Relaxed point defects in Sn2GeO6 (Pbcn)

Each is one defect in a periodic cell, named by the atoms that it adds and removes. Nearby atoms may have rearranged, and its site needn't be the most stable one. Unless it was free, the lattice is the bulk crystal's, which may come from another functional.

One interstitial Ge atom (Ge17O96Sn32, charge +3, atomic moments summing to 0.9 μB), loosely relaxed in r2SCAN+rVV10:
145
Lattice="0 0 -10.1514 9.1526 0 -5.0757 0 -16.7925 0" pbc="T T T"
Ge 9.145 -10.242 -13.965
O 5.608 -11.707 -13.126
O 5.749 -9.041 -13.145
O 5.814 -3.319 -13.147
O 5.712 -0.636 -13.119
O 5.836 -14.582 -13.014
O 5.627 -6.205 -12.979
O 8.103 -10.566 -12.398
O 7.87 -2.174 -12.374
O 7.953 -13.456 -12.259
O 8.129 -5.08 -12.263
O 8.045 -16.118 -12.215
O 7.991 -7.732 -12.236
Ge 6.891 -14.829 -11.519
Sn 6.849 -3.782 -11.469
Sn 4.594 -12.085 -11.416
Sn 6.866 -9.296 -11.422
Ge 4.578 -6.52 -11.426
Sn 4.575 -0.968 -11.426
O 1.071 -16.078 -10.684
O 5.91 -13.452 -10.598
O 1.229 -13.421 -10.584
O 1.161 -7.74 -10.608
O 5.743 -7.736 -10.607
O 1.033 -5.08 -10.585
O 5.605 -5.077 -10.582
O 1.25 -2.219 -10.468
O 5.844 -2.216 -10.458
O 5.755 -16.102 -10.44
O 1.035 -10.567 -10.446
O 5.639 -10.58 -10.438
O 3.321 -14.465 -9.906
O 3.528 -6.228 -9.868
O 8.125 -6.232 -9.857
O 7.923 -3.399 -9.756
O 7.892 -14.821 -9.722
O 3.555 -11.697 -9.724
O 8.152 -11.738 -9.713
O 7.987 -9.063 -9.693
O 3.408 -9.047 -9.7
O 3.32 -3.353 -9.706
O 3.392 -0.708 -9.728
O 7.998 -0.682 -9.602
Ge 6.865 -16.181 -8.884
Sn 0.009 -15.862 -8.901
Sn 2.258 -12.962 -8.889
Sn 6.866 -12.974 -8.884
Ge 4.569 -10.249 -8.893
Sn 2.282 -7.475 -8.886
Sn 6.866 -7.475 -8.884
Sn 0.005 -4.695 -8.886
Sn 4.553 -4.73 -8.884
Ge 6.866 -2.167 -8.884
Ge 2.253 -1.974 -8.887
Sn 4.121 -15.864 -8.842
O 5.732 -0.681 -8.165
O 5.579 -11.738 -8.054
O 5.745 -9.063 -8.074
O 1.163 -9.046 -8.07
O 1.13 -0.667 -8.122
O 5.839 -14.821 -8.045
O 1.326 -14.618 -7.972
O 1.03 -11.68 -8.034
O 5.808 -3.398 -8.01
O 1.229 -3.33 -8.027
O 1.041 -6.216 -7.915
O 5.607 -6.232 -7.91
O 7.976 -16.102 -7.329
O 3.529 -10.563 -7.328
O 8.092 -10.58 -7.329
O 3.329 -2.169 -7.318
O 7.887 -2.216 -7.309
O 3.364 -13.462 -7.204
O 7.822 -13.452 -7.17
O 3.41 -7.733 -7.162
O 7.989 -7.736 -7.161
O 3.538 -5.074 -7.173
O 8.127 -5.076 -7.185
O 3.409 -16.147 -7.039
Sn 9.137 -12.085 -6.351
Sn 0.024 -0.953 -6.407
Ge 2.289 -14.8 -6.345
Sn 0.011 -12.056 -6.346
Sn 4.568 -12.056 -6.345
Sn 2.289 -9.294 -6.346
Sn 6.865 -9.297 -6.345
Ge 0.008 -6.518 -6.348
Ge 4.571 -6.518 -6.343
Sn 6.883 -3.782 -6.298
Sn 2.289 -3.746 -6.346
Sn 4.556 -0.954 -6.283
Ge 6.84 -14.828 -6.249
O 1.169 -16.146 -5.649
O 5.687 -16.118 -5.552
O 1.216 -13.461 -5.487
O 5.778 -13.455 -5.508
O 1.169 -7.733 -5.529
O 5.741 -7.732 -5.531
O 1.042 -5.074 -5.518
O 5.603 -5.08 -5.504
O 1.05 -10.563 -5.363
O 5.628 -10.566 -5.369
O 1.251 -2.169 -5.373
O 5.862 -2.174 -5.393
O 7.895 -14.582 -4.753
O 3.539 -6.216 -4.776
O 8.105 -6.205 -4.788
O 3.254 -14.617 -4.719
O 3.549 -11.679 -4.658
O 3.35 -3.33 -4.663
O 8.124 -11.707 -4.641
O 3.415 -9.046 -4.621
O 7.983 -9.041 -4.622
O 7.918 -3.319 -4.62
O 3.449 -0.668 -4.569
O 8.019 -0.636 -4.648
Sn 0.455 -15.864 -3.847
Sn 4.57 -15.862 -3.791
Sn 2.322 -12.962 -3.802
Sn 6.866 -13.001 -3.808
Ge 0.01 -10.249 -3.798
Ge 4.586 -10.242 -3.802
Sn 2.297 -7.475 -3.805
Sn 6.866 -7.462 -3.808
Sn 0.026 -4.73 -3.807
Sn 4.575 -4.695 -3.806
Ge 2.326 -1.974 -3.804
Ge 6.866 -1.895 -3.807
O 1.024 -11.698 -2.968
O 1.171 -9.047 -2.991
O 1.259 -3.353 -2.985
O 1.186 -0.709 -2.963
O 1.259 -14.465 -2.785
O 1.051 -6.228 -2.823
O 3.544 -10.567 -2.245
O 3.329 -2.218 -2.223
O 3.349 -13.42 -2.106
O 3.418 -7.74 -2.083
O 3.546 -5.079 -2.107
O 3.507 -16.079 -2.008
Ge 2.29 -14.818 -1.27
Sn 2.289 -9.31 -1.27
Ge 0.001 -6.52 -1.265
Sn 2.289 -3.77 -1.27
Sn 0.003 -0.969 -1.265

One interstitial Sn atom (Ge16O96Sn33, charge +4), loosely relaxed in r2SCAN+rVV10:
145
Lattice="0 0 -10.1514 9.1526 0 -5.0757 0 -16.7925 0" pbc="T T T"
Sn 8.909 -15.84 -13.975
Sn 9.147 -4.722 -13.966
O 5.718 -0.639 -13.172
O 5.876 -14.565 -13.08
O 5.621 -11.663 -13.124
O 5.757 -9.026 -13.145
O 5.815 -3.307 -13.136
O 5.638 -6.199 -12.988
O 8.111 -10.566 -12.406
O 7.898 -2.138 -12.396
O 7.994 -13.475 -12.314
O 8.13 -5.069 -12.26
O 8.041 -16.115 -12.196
O 8.004 -7.723 -12.245
Ge 6.869 -14.783 -11.54
Sn 6.863 -3.762 -11.463
Sn 4.624 -12.029 -11.422
Sn 6.884 -9.278 -11.429
Ge 4.599 -6.524 -11.435
Sn 4.61 -0.928 -11.441
O 5.733 -16.073 -10.743
O 1.286 -13.404 -10.597
O 5.932 -13.396 -10.631
O 1.169 -7.733 -10.609
O 5.764 -7.727 -10.608
O 1.035 -5.078 -10.586
O 5.622 -5.07 -10.598
O 1.193 -16.084 -10.513
O 1.242 -2.252 -10.468
O 5.867 -2.191 -10.464
O 1.064 -10.559 -10.44
O 5.66 -10.549 -10.43
O 3.381 -14.557 -9.877
O 3.552 -6.25 -9.878
O 8.13 -6.217 -9.858
O 7.842 -14.743 -9.755
O 7.971 -3.36 -9.78
O 3.59 -11.686 -9.734
O 8.161 -11.721 -9.717
O 8.005 -9.05 -9.704
O 3.417 -9.04 -9.707
O 3.306 -3.467 -9.725
O 3.469 -0.895 -9.691
O 7.989 -0.649 -9.608
Sn 2.702 -16.107 -8.856
Sn 6.472 -16.112 -8.919
Sn 2.315 -12.931 -8.904
Sn 6.861 -12.929 -8.87
Ge 0.005 -10.231 -8.896
Ge 4.587 -10.214 -8.888
Sn 2.289 -7.474 -8.889
Sn 6.887 -7.474 -8.885
Sn 4.588 -4.778 -8.887
Ge 2.276 -2.172 -8.903
Ge 6.899 -2.17 -8.869
O 1.191 -0.65 -8.167
O 1.014 -11.722 -8.057
O 1.172 -9.051 -8.071
O 5.759 -9.042 -8.068
O 5.71 -0.895 -8.078
O 1.333 -14.742 -8.018
O 5.58 -11.69 -8.045
O 5.872 -3.467 -8.047
O 1.205 -3.361 -7.992
O 5.794 -14.559 -7.896
O 5.624 -6.251 -7.897
O 1.046 -6.217 -7.915
O 7.984 -16.085 -7.261
O 8.109 -10.56 -7.335
O 3.517 -10.549 -7.344
O 7.937 -2.256 -7.305
O 3.31 -2.19 -7.309
O 7.889 -13.403 -7.178
O 3.413 -7.728 -7.166
O 8.007 -7.733 -7.165
O 3.554 -5.071 -7.175
O 8.14 -5.079 -7.186
O 3.245 -13.396 -7.143
O 3.442 -16.073 -7.031
Sn 4.552 -12.028 -6.352
Sn 0.013 -0.936 -6.351
Ge 6.803 -14.74 -6.301
Sn 0.012 -12.044 -6.349
Sn 2.291 -9.278 -6.345
Sn 6.877 -9.287 -6.345
Ge 0.012 -6.512 -6.348
Ge 4.578 -6.525 -6.34
Sn 2.313 -3.764 -6.31
Sn 6.888 -3.795 -6.303
Sn 4.565 -0.927 -6.331
Ge 2.307 -14.782 -6.234
O 1.135 -16.116 -5.578
O 5.703 -16.085 -5.567
O 1.182 -13.475 -5.461
O 5.782 -13.387 -5.497
O 1.172 -7.723 -5.529
O 5.747 -7.73 -5.528
O 1.046 -5.069 -5.512
O 5.611 -5.078 -5.502
O 1.065 -10.566 -5.367
O 5.625 -10.547 -5.372
O 5.856 -2.171 -5.412
O 1.278 -2.138 -5.377
O 7.894 -14.494 -4.82
O 3.537 -6.199 -4.786
O 8.104 -6.205 -4.8
O 3.3 -14.564 -4.694
O 3.554 -11.663 -4.651
O 8.133 -11.673 -4.659
O 8.012 -0.655 -4.67
O 3.419 -9.026 -4.63
O 7.995 -9.032 -4.624
O 3.362 -3.307 -4.639
O 7.912 -3.321 -4.615
O 3.458 -0.64 -4.601
Sn 4.586 -15.857 -3.81
Sn 0.27 -15.842 -3.798
Sn 2.314 -12.931 -3.802
Sn 6.862 -12.93 -3.821
Ge 0.019 -10.23 -3.803
Ge 4.588 -10.209 -3.812
Sn 2.303 -7.46 -3.81
Sn 6.873 -7.46 -3.813
Sn 0.029 -4.723 -3.806
Sn 4.588 -4.695 -3.811
Ge 2.335 -1.926 -3.8
Ge 6.842 -1.925 -3.821
O 1.042 -11.674 -2.964
O 1.181 -9.033 -2.998
O 1.266 -3.324 -3.007
O 1.165 -0.658 -2.951
O 1.282 -14.495 -2.803
O 1.072 -6.205 -2.821
O 3.552 -10.546 -2.252
O 3.322 -2.173 -2.21
O 3.474 -16.087 -2.054
O 3.393 -13.388 -2.125
O 3.43 -7.73 -2.095
O 3.565 -5.078 -2.119
Ge 2.371 -14.742 -1.321
Sn 0.011 -12.053 -1.274
Sn 2.299 -9.288 -1.278
Ge 0.012 -6.52 -1.273
Sn 2.288 -3.794 -1.316
Sn 0.011 -0.985 -1.273

One interstitial Sn atom (Ge16O96Sn33, charge +2), loosely relaxed in r2SCAN+rVV10:
145
Lattice="0 0 -10.1514 9.1526 0 -5.0757 0 -16.7925 0" pbc="T T T"
Sn 8.908 -15.838 -13.979
Sn 9.148 -4.725 -13.969
O 5.717 -0.65 -13.17
O 5.866 -14.543 -13.078
O 5.624 -11.644 -13.123
O 5.755 -9.019 -13.146
O 5.813 -3.33 -13.139
O 5.635 -6.209 -12.991
O 8.113 -10.553 -12.402
O 7.894 -2.165 -12.4
O 7.992 -13.452 -12.311
O 8.126 -5.088 -12.263
O 8.034 -16.103 -12.192
O 8.005 -7.726 -12.243
Ge 6.862 -14.78 -11.538
Sn 6.864 -3.766 -11.465
Sn 4.618 -12.027 -11.421
Sn 6.884 -9.277 -11.429
Ge 4.597 -6.522 -11.434
Sn 4.61 -0.93 -11.441
O 5.721 -16.068 -10.736
O 1.288 -13.382 -10.594
O 5.927 -13.371 -10.636
O 1.168 -7.737 -10.61
O 5.762 -7.73 -10.611
O 1.04 -5.097 -10.589
O 5.624 -5.087 -10.599
O 1.216 -16.07 -10.515
O 1.232 -2.278 -10.465
O 5.858 -2.223 -10.466
O 1.061 -10.547 -10.444
O 5.654 -10.534 -10.436
O 3.394 -14.527 -9.874
O 3.554 -6.259 -9.873
O 8.132 -6.228 -9.856
O 7.831 -14.726 -9.756
O 7.966 -3.386 -9.779
O 3.584 -11.664 -9.73
O 8.156 -11.7 -9.715
O 3.418 -9.033 -9.705
O 8.005 -9.044 -9.702
O 3.297 -3.487 -9.718
O 3.466 -0.912 -9.705
O 7.97 -0.664 -9.608
Sn 2.728 -16.103 -8.866
Sn 6.463 -16.112 -8.905
Sn 2.318 -12.934 -8.901
Sn 6.86 -12.935 -8.873
Ge 0.007 -10.233 -8.895
Ge 4.587 -10.214 -8.888
Sn 2.289 -7.474 -8.889
Sn 6.886 -7.474 -8.886
Sn 4.587 -4.776 -8.887
Ge 2.27 -2.168 -8.899
Ge 6.899 -2.17 -8.876
O 1.212 -0.66 -8.167
O 1.02 -11.701 -8.056
O 1.172 -9.044 -8.071
O 5.758 -9.034 -8.069
O 5.872 -3.484 -8.052
O 5.703 -0.91 -8.075
O 1.35 -14.724 -8.015
O 5.591 -11.667 -8.046
O 1.203 -3.382 -7.993
O 5.787 -14.534 -7.897
O 5.622 -6.258 -7.902
O 1.044 -6.226 -7.918
O 7.968 -16.072 -7.258
O 3.524 -10.534 -7.338
O 8.116 -10.546 -7.328
O 7.939 -2.28 -7.311
O 3.315 -2.22 -7.31
O 7.886 -13.381 -7.176
O 3.414 -7.731 -7.164
O 8.007 -7.736 -7.164
O 3.549 -5.088 -7.175
O 8.134 -5.096 -7.185
O 3.252 -13.368 -7.137
O 3.46 -16.066 -7.035
Sn 4.559 -12.025 -6.352
Ge 6.802 -14.738 -6.299
Sn 0.011 -12.043 -6.348
Sn 2.291 -9.279 -6.345
Sn 6.878 -9.287 -6.345
Ge 0.012 -6.511 -6.349
Ge 4.578 -6.523 -6.341
Sn 2.31 -3.765 -6.311
Sn 6.885 -3.794 -6.308
Sn 0.01 -0.938 -6.349
Sn 4.568 -0.93 -6.334
Ge 2.312 -14.777 -6.24
O 1.146 -16.104 -5.586
O 5.708 -16.08 -5.558
O 1.184 -13.453 -5.461
O 5.783 -13.37 -5.496
O 1.172 -7.727 -5.531
O 5.747 -7.732 -5.53
O 1.049 -5.087 -5.512
O 5.614 -5.094 -5.504
O 1.062 -10.553 -5.37
O 5.625 -10.534 -5.374
O 1.28 -2.165 -5.375
O 5.851 -2.195 -5.41
O 7.897 -14.47 -4.821
O 3.54 -6.21 -4.783
O 8.107 -6.216 -4.797
O 3.305 -14.545 -4.695
O 8.128 -11.653 -4.659
O 3.552 -11.643 -4.651
O 8.01 -0.674 -4.661
O 3.421 -9.019 -4.628
O 7.996 -9.026 -4.622
O 3.363 -3.331 -4.637
O 7.908 -3.349 -4.617
O 3.46 -0.653 -4.604
Sn 4.587 -15.856 -3.812
Sn 0.281 -15.84 -3.796
Sn 2.314 -12.928 -3.803
Sn 6.864 -12.929 -3.818
Ge 0.017 -10.232 -3.802
Ge 4.588 -10.212 -3.811
Sn 2.302 -7.461 -3.81
Sn 6.873 -7.461 -3.813
Sn 0.026 -4.725 -3.806
Sn 4.587 -4.7 -3.811
Ge 2.336 -1.933 -3.803
Ge 6.841 -1.93 -3.821
O 1.048 -11.653 -2.963
O 1.18 -9.025 -2.999
O 1.267 -3.35 -3.006
O 1.172 -0.676 -2.96
O 1.279 -14.468 -2.797
O 1.067 -6.217 -2.825
O 3.553 -10.534 -2.248
O 3.326 -2.197 -2.214
O 3.471 -16.078 -2.061
O 3.39 -13.369 -2.123
O 3.429 -7.733 -2.093
O 3.56 -5.094 -2.118
Ge 2.373 -14.74 -1.317
Sn 0.012 -12.055 -1.273
Sn 2.297 -9.288 -1.277
Ge 0.012 -6.519 -1.273
Sn 2.289 -3.793 -1.313
Sn 0.009 -0.983 -1.276

One interstitial Sn atom (Ge16O96Sn33, charge +3, atomic moments summing to 0.9 μB), loosely relaxed in r2SCAN+rVV10:
145
Lattice="0 0 -10.1514 9.1526 0 -5.0757 0 -16.7925 0" pbc="T T T"
Sn 8.908 -15.839 -13.978
Sn 9.148 -4.722 -13.968
O 5.717 -0.645 -13.171
O 5.872 -14.554 -13.078
O 5.623 -11.654 -13.124
O 5.756 -9.023 -13.145
O 5.814 -3.319 -13.137
O 5.636 -6.204 -12.991
O 8.113 -10.559 -12.404
O 7.897 -2.151 -12.398
O 7.992 -13.463 -12.312
O 8.128 -5.078 -12.261
O 8.038 -16.109 -12.194
O 8.004 -7.724 -12.244
Ge 6.866 -14.782 -11.538
Sn 6.864 -3.763 -11.464
Sn 4.622 -12.03 -11.421
Sn 6.884 -9.278 -11.429
Ge 4.598 -6.523 -11.435
Sn 4.61 -0.929 -11.442
O 5.727 -16.071 -10.74
O 1.288 -13.392 -10.596
O 5.929 -13.383 -10.633
O 1.169 -7.735 -10.609
O 5.763 -7.728 -10.61
O 1.038 -5.088 -10.588
O 5.623 -5.078 -10.599
O 1.204 -16.078 -10.514
O 1.236 -2.266 -10.467
O 5.862 -2.207 -10.465
O 1.063 -10.553 -10.442
O 5.656 -10.542 -10.434
O 3.387 -14.543 -9.876
O 3.553 -6.255 -9.875
O 8.132 -6.222 -9.857
O 7.836 -14.735 -9.756
O 7.968 -3.372 -9.78
O 3.588 -11.678 -9.73
O 8.158 -11.71 -9.716
O 3.417 -9.038 -9.705
O 8.005 -9.047 -9.703
O 3.3 -3.477 -9.721
O 3.467 -0.903 -9.699
O 7.979 -0.656 -9.608
Sn 2.713 -16.104 -8.86
Sn 6.466 -16.111 -8.911
Sn 2.316 -12.936 -8.902
Sn 6.861 -12.934 -8.872
Ge 0.006 -10.233 -8.895
Ge 4.588 -10.215 -8.888
Sn 2.289 -7.474 -8.889
Sn 6.886 -7.474 -8.885
Sn 4.587 -4.775 -8.887
Ge 2.273 -2.169 -8.901
Ge 6.9 -2.167 -8.873
O 1.201 -0.655 -8.167
O 1.018 -11.711 -8.057
O 1.172 -9.048 -8.071
O 5.758 -9.038 -8.069
O 5.873 -3.476 -8.052
O 5.706 -0.901 -8.076
O 1.34 -14.733 -8.016
O 5.588 -11.677 -8.045
O 1.205 -3.372 -7.993
O 5.791 -14.544 -7.897
O 5.622 -6.255 -7.9
O 1.045 -6.222 -7.917
O 7.974 -16.078 -7.259
O 8.114 -10.553 -7.331
O 3.521 -10.541 -7.341
O 7.938 -2.267 -7.308
O 3.312 -2.205 -7.309
O 7.887 -13.391 -7.177
O 3.414 -7.73 -7.165
O 8.006 -7.735 -7.164
O 3.552 -5.079 -7.175
O 8.137 -5.087 -7.185
O 3.249 -13.382 -7.14
O 3.451 -16.069 -7.032
Sn 4.556 -12.029 -6.353
Ge 6.804 -14.74 -6.3
Sn 0.011 -12.045 -6.349
Sn 2.291 -9.279 -6.345
Sn 6.877 -9.288 -6.345
Ge 0.012 -6.511 -6.348
Ge 4.578 -6.523 -6.341
Sn 2.311 -3.763 -6.31
Sn 6.886 -3.792 -6.306
Sn 0.011 -0.937 -6.349
Sn 4.567 -0.928 -6.332
Ge 2.309 -14.78 -6.238
O 1.14 -16.109 -5.581
O 5.705 -16.081 -5.562
O 1.183 -13.463 -5.461
O 5.784 -13.378 -5.497
O 1.172 -7.725 -5.53
O 5.747 -7.731 -5.529
O 1.048 -5.078 -5.512
O 5.613 -5.086 -5.504
O 1.063 -10.56 -5.369
O 5.624 -10.541 -5.373
O 1.278 -2.151 -5.376
O 5.853 -2.183 -5.411
O 7.896 -14.482 -4.82
O 3.54 -6.205 -4.784
O 8.106 -6.211 -4.798
O 3.302 -14.555 -4.695
O 3.553 -11.654 -4.651
O 8.131 -11.663 -4.659
O 8.011 -0.665 -4.666
O 3.42 -9.023 -4.629
O 7.996 -9.029 -4.623
O 3.361 -3.319 -4.638
O 7.909 -3.336 -4.616
O 3.459 -0.647 -4.603
Sn 4.587 -15.857 -3.811
Sn 0.272 -15.84 -3.796
Sn 2.313 -12.932 -3.803
Sn 6.864 -12.931 -3.82
Ge 0.018 -10.232 -3.803
Ge 4.588 -10.212 -3.812
Sn 2.303 -7.461 -3.81
Sn 6.873 -7.461 -3.813
Sn 0.027 -4.722 -3.806
Sn 4.587 -4.696 -3.812
Ge 2.335 -1.928 -3.802
Ge 6.841 -1.927 -3.821
O 1.045 -11.664 -2.963
O 1.181 -9.029 -2.999
O 1.266 -3.337 -3.007
O 1.167 -0.666 -2.957
O 1.28 -14.482 -2.8
O 1.069 -6.211 -2.824
O 3.553 -10.541 -2.249
O 3.323 -2.184 -2.212
O 3.472 -16.082 -2.058
O 3.391 -13.379 -2.124
O 3.429 -7.731 -2.094
O 3.562 -5.086 -2.119
Ge 2.371 -14.742 -1.319
Sn 0.012 -12.056 -1.273
Sn 2.298 -9.289 -1.278
Ge 0.012 -6.519 -1.273
Sn 2.288 -3.792 -1.315
Sn 0.01 -0.983 -1.275

O in place of one Ge atom (Ge15O97Sn32, charge -2), loosely relaxed in r2SCAN+rVV10:
144
Lattice="0 0 -10.1514 9.1526 0 -5.0757 0 -16.7925 0" pbc="T T T"
Sn 9.15 -15.874 -13.975
Sn 6.812 -7.422 -13.921
O 8.645 -9.727 -13.669
O 5.538 -11.787 -13.184
O 5.695 -0.673 -13.16
O 5.721 -9.037 -13.144
O 5.824 -3.33 -13.119
O 5.828 -14.614 -13.01
O 5.59 -6.177 -12.948
O 7.852 -10.668 -12.474
O 7.892 -2.18 -12.378
O 7.9 -13.474 -12.288
O 8.024 -16.137 -12.244
O 7.951 -7.681 -12.199
O 8.119 -5.048 -12.235
Ge 6.865 -14.876 -11.446
Sn 4.572 -12.12 -11.439
Sn 2.259 -9.357 -11.397
Sn 6.837 -9.285 -11.4
Ge 4.549 -6.498 -11.387
Sn 2.279 -3.713 -11.408
Sn 6.86 -3.722 -11.41
Sn 4.578 -0.899 -11.427
O 1.128 -16.166 -10.621
O 5.698 -16.123 -10.621
O 1.208 -13.549 -10.59
O 5.843 -13.456 -10.607
O 1.267 -10.785 -10.576
O 1.157 -7.737 -10.588
O 5.741 -7.694 -10.584
O 1.028 -5.053 -10.581
O 5.59 -5.039 -10.577
O 5.608 -10.571 -10.461
O 1.25 -2.183 -10.454
O 5.827 -2.175 -10.457
O 3.316 -14.619 -9.865
O 7.896 -14.627 -9.872
O 8.095 -11.7 -9.82
O 3.531 -6.198 -9.818
O 8.118 -6.205 -9.832
O 3.646 -11.802 -9.675
O 3.468 -9.053 -9.713
O 7.988 -9.034 -9.699
O 3.318 -3.333 -9.7
O 7.889 -3.338 -9.698
O 3.459 -0.672 -9.694
O 8.033 -0.678 -9.695
Sn 4.567 -15.853 -8.889
Sn 9.147 -15.869 -8.895
Sn 6.905 -13.05 -8.907
Sn 2.25 -13.037 -8.913
Ge 4.577 -10.308 -8.889
Sn 6.881 -7.475 -8.851
Sn 0.005 -4.678 -8.867
Sn 4.576 -4.669 -8.861
Sn 9.148 -4.68 -8.865
Ge 2.289 -1.888 -8.882
Ge 6.861 -1.89 -8.882
Sn 2.321 -7.494 -8.849
O 5.756 -9.059 -8.08
O 1.113 -0.679 -8.083
O 5.692 -0.671 -8.087
O 5.853 -14.621 -7.957
O 1.111 -11.767 -8.012
O 5.681 -11.714 -8.022
O 1.331 -8.935 -7.974
O 1.252 -3.322 -8.049
O 5.828 -3.323 -8.04
O 1.271 -14.662 -7.944
O 1.069 -6.16 -7.889
O 5.652 -6.18 -7.896
O 8.14 -10.557 -7.365
O 3.598 -10.582 -7.309
O 3.317 -2.175 -7.307
O 7.896 -2.186 -7.306
O 3.454 -16.143 -7.161
O 8.028 -16.146 -7.172
O 3.348 -13.51 -7.217
O 7.932 -13.488 -7.216
O 8.12 -5.066 -7.152
O 7.983 -7.752 -7.098
O 3.504 -7.683 -7.116
O 3.588 -5.018 -7.129
Ge 2.28 -14.883 -6.37
Ge 6.869 -14.881 -6.375
Sn 4.571 -12.157 -6.364
Sn 0.024 -12.084 -6.449
Sn 6.847 -9.406 -6.369
Sn -0.001 -0.907 -6.352
Sn 4.579 -0.914 -6.353
Sn 9.151 -0.917 -6.353
Sn 2.339 -9.309 -6.347
Ge 0.026 -6.503 -6.334
Ge 4.62 -6.492 -6.313
Sn 2.281 -3.716 -6.343
Sn 6.865 -3.725 -6.337
O 5.704 -16.152 -5.556
O 1.121 -16.138 -5.544
O 1.234 -13.479 -5.537
O 5.765 -13.541 -5.526
O 1.189 -7.687 -5.503
O 5.789 -7.739 -5.522
O 5.644 -5.071 -5.463
O 1.033 -5.038 -5.494
O 5.543 -10.555 -5.39
O 0.997 -10.524 -5.432
O 1.252 -2.175 -5.382
O 5.826 -2.191 -5.379
O 7.872 -11.766 -4.89
O 7.865 -14.67 -4.785
O 3.304 -14.632 -4.782
O 3.496 -11.726 -4.685
O 3.566 -6.216 -4.736
O 8.131 -6.23 -4.739
O 3.414 -9.048 -4.606
O 3.316 -3.326 -4.632
O 7.894 -3.345 -4.624
O 3.461 -0.676 -4.616
O 8.036 -0.692 -4.618
O 7.904 -9.086 -4.512
Sn 6.879 -13.055 -3.853
Sn 4.585 -15.861 -3.829
Sn 2.27 -13.077 -3.833
Ge 0.012 -10.307 -3.848
Ge 4.561 -10.305 -3.807
Sn 2.291 -7.488 -3.781
Sn 4.555 -4.66 -3.786
Ge 2.287 -1.887 -3.808
Ge 6.864 -1.898 -3.806
O 0.962 -11.787 -3.065
O 1.171 -9.068 -3.02
O 1.253 -3.334 -2.972
O 1.113 -0.679 -3.009
O 1.274 -14.652 -2.866
O 1.027 -6.218 -2.822
O 3.561 -10.563 -2.257
O 3.318 -2.176 -2.229
O 3.46 -16.126 -2.093
O 3.293 -13.451 -2.106
O 3.522 -5.051 -2.08
O 3.394 -7.719 -2.045
Ge 2.277 -14.895 -1.274
Sn 0.023 -12.081 -1.232
Ge 0.012 -6.518 -1.242
